Relaxed surfaces of Ca2Ir2Zn (Immm)

Miller indices refer to the conventional cell with roughly a = 4.3 Å, b = 5.4 Å, c = 8.9 Å. A slab's termination, or an adsorbate's site, needn't be the most stable one. Unless it was free, the lattice is the bulk crystal's, which may come from another functional.

A (001) slab with O added as an adsorbate (8 Ca, 8 Ir, 1 O and 4 Zn atoms), relaxed in RPBE with the first 12 atoms held:
21
Lattice="5.4026 0 0 0 8.7589 0 0 0 23.134" pbc="T T F"
Ca 2.701 2.191 6.407
Ca 2.701 6.57 6.407
Ir 1.43 0.001 8.029
Ir 3.972 0.001 8.029
Zn 0 2.191 7.986
Ir 1.43 4.381 8.029
Ir 3.972 4.381 8.029
Zn 0 6.571 7.986
Ca 2.701 2.191 9.862
Ca 2.701 6.571 9.862
Ca 0 0.002 10.772
Ca 0 4.381 10.772
Ir 1.282 6.571 12.427
Ir 4.123 6.571 12.431
Zn 2.703 0.01 12.603
Ir 1.267 2.192 12.618
Ir 4.138 2.192 12.62
Zn 2.703 4.373 12.602
Ca 0.007 4.832 14.684
Ca 0.007 8.305 14.687
O 0.023 6.568 15.744

A (001) slab with O added as an adsorbate (8 Ca, 8 Ir, 1 O and 4 Zn atoms), relaxed in RPBE with the first 12 atoms held:
21
Lattice="5.4026 0 0 0 8.7589 0 0 0 23.134" pbc="T T F"
Ca 2.701 2.191 6.407
Ca 2.701 6.57 6.407
Ir 1.43 0.001 8.029
Ir 3.972 0.001 8.029
Zn 0 2.191 7.986
Ir 1.43 4.381 8.029
Ir 3.972 4.381 8.029
Zn 0 6.571 7.986
Ca 2.701 2.191 9.862
Ca 2.701 6.571 9.862
Ca 0 0.002 10.772
Ca 0 4.381 10.772
Ir 1.288 6.57 12.343
Zn 2.698 0.009 12.566
Ir 1.257 2.192 12.573
Zn 2.698 4.373 12.567
Ir 4.139 2.191 12.699
Ir 4.058 6.571 12.86
Ca 0.044 4.54 14.409
Ca 0.044 8.602 14.409
O 4.75 6.571 14.856

A (001) slab (8 Ca, 8 Ir and 4 Zn atoms), relaxed in RPBE with the first 12 atoms held:
20
Lattice="5.4026 0 0 0 8.7589 0 0 0 23.134" pbc="T T F"
Ca 2.701 2.191 6.407
Ca 2.701 6.57 6.407
Ir 1.43 0.001 8.029
Ir 3.972 0.001 8.029
Zn 0 2.191 7.986
Ir 1.43 4.381 8.029
Ir 3.972 4.381 8.029
Zn 0 6.571 7.986
Ca 2.701 2.191 9.862
Ca 2.701 6.571 9.862
Ca 0 0.002 10.772
Ca 0 4.381 10.772
Ir 1.271 2.191 12.61
Ir 4.131 2.191 12.614
Ir 1.271 6.571 12.609
Ir 4.131 6.571 12.611
Zn 2.701 0.002 12.653
Zn 2.701 4.381 12.653
Ca 0 0.001 14.234
Ca 0 4.382 14.235
